Relaxed structures: Fm-3m BaO(100) on Pnma Ba3GeO(010)

4 cells of BaO(100) on 1 of Ba3GeO(010), with [01-1] along [001]; the film is strained by −2.8% and −3.8% in the plane and +2.6% along its normal. The learned potential PET-MAD placed the film on the substrate, for up to three pairs of terminations. DFT then relaxed up to 6 Å on each side of the interface, with the rest of the substrate held and the rest of the film rigid, and the same atoms of each slab alone.

The strained slab of Fm-3m BaO(100) alone (28 Ba and 28 O atoms), relaxed in r2SCAN+rVV10:
56
Lattice="7.5074 0 0 0 7.5859 0 0 0 30.24" pbc="T T F"
Ba 3.575 3.547 6.641
Ba 7.328 3.548 6.641
Ba 3.576 7.34 6.642
Ba 7.33 7.341 6.641
O 1.698 1.651 6.813
O 5.452 1.651 6.813
O 1.698 5.443 6.813
O 5.452 5.443 6.813
O 3.575 3.548 9.343
O 7.329 3.548 9.343
O 3.575 7.341 9.341
O 7.329 7.341 9.341
Ba 1.698 1.652 9.45
Ba 5.452 1.651 9.45
Ba 1.699 5.444 9.45
Ba 5.453 5.444 9.45
O 1.698 1.652 12.293
O 5.452 1.652 12.293
Ba 3.575 3.549 12.293
Ba 7.329 3.549 12.293
O 1.698 5.445 12.293
O 5.452 5.445 12.293
Ba 3.575 7.342 12.293
Ba 7.329 7.342 12.293
Ba 1.698 1.652 15.123
Ba 5.452 1.652 15.123
O 3.575 3.549 15.123
O 7.329 3.549 15.123
Ba 1.698 5.445 15.123
Ba 5.452 5.445 15.123
O 3.575 7.342 15.123
O 7.329 7.342 15.123
O 1.698 1.652 17.952
O 5.452 1.652 17.952
Ba 3.575 3.549 17.952
Ba 7.329 3.549 17.952
O 1.698 5.445 17.952
O 5.452 5.445 17.952
Ba 3.575 7.342 17.952
Ba 7.329 7.342 17.952
Ba 1.699 1.653 20.797
Ba 5.453 1.653 20.797
Ba 1.699 5.447 20.797
Ba 5.453 5.447 20.797
O 3.574 3.553 20.863
O 7.328 3.553 20.863
O 3.574 7.346 20.863
O 7.328 7.346 20.863
O 1.698 1.647 23.431
O 5.451 1.647 23.431
O 1.698 5.44 23.431
O 5.451 5.44 23.431
Ba 3.577 3.547 23.614
Ba 7.331 3.547 23.614
Ba 3.577 7.34 23.614
Ba 7.331 7.34 23.614
